Relaxed crystal structures

Ti2AlO (R-3m), relaxed in r2SCAN:
{"group": "R-3m", "cell": {"a": 2.878, "c": 21.617}, "sites": [["O", "3a", 0, 0, 0], ["Al", "3b", 0, 0, 0.5], ["Ti", "6c", 0, 0, 0.2715]]}

Ti2B2O (R-3m), relaxed in r2SCAN:
{"group": "R-3m", "cell": {"a": 2.975, "c": 17.677}, "sites": [["O", "3a", 0, 0, 0], ["B", "6c", 0, 0, 0.1674], ["Ti", "6c", 0, 0, 0.4117]]}

Ti2B2O (P-6m2), relaxed in r2SCAN:
{"group": "P-6m2", "cell": {"a": 2.953, "c": 5.998}, "sites": [["Ti", "2g", 0, 0, 0.2371], ["O", "1c", "1/3", "2/3", 0], ["B", "1d", "1/3", "2/3", 0.5], ["B", "1f", "2/3", "1/3", 0.5]]}

ScTi2O3 (P-62m), relaxed in r2SCAN:
{"group": "P-62m", "cell": {"a": 5.061, "c": 2.912}, "sites": [["Sc", "1a", 0, 0, 0], ["Ti", "2d", "1/3", "2/3", 0.5], ["O", "3f", 0.4069, 0, 0]]}

ZrTi2O3 (P-62m), relaxed in r2SCAN:
{"group": "P-62m", "cell": {"a": 5.074, "c": 2.955}, "sites": [["Zr", "1a", 0, 0, 0], ["Ti", "2d", "1/3", "2/3", 0.5], ["O", "3f", 0.4144, 0, 0]]}

HfTiO (P3m1), relaxed in r2SCAN:
{"group": "P3m1", "cell": {"a": 3.09, "c": 4.992}, "sites": [["Hf", "1b", "1/3", "2/3", 0.267], ["Ti", "1c", "2/3", "1/3", 0.7315], ["O", "1a", 0, 0, -0.0162]]}
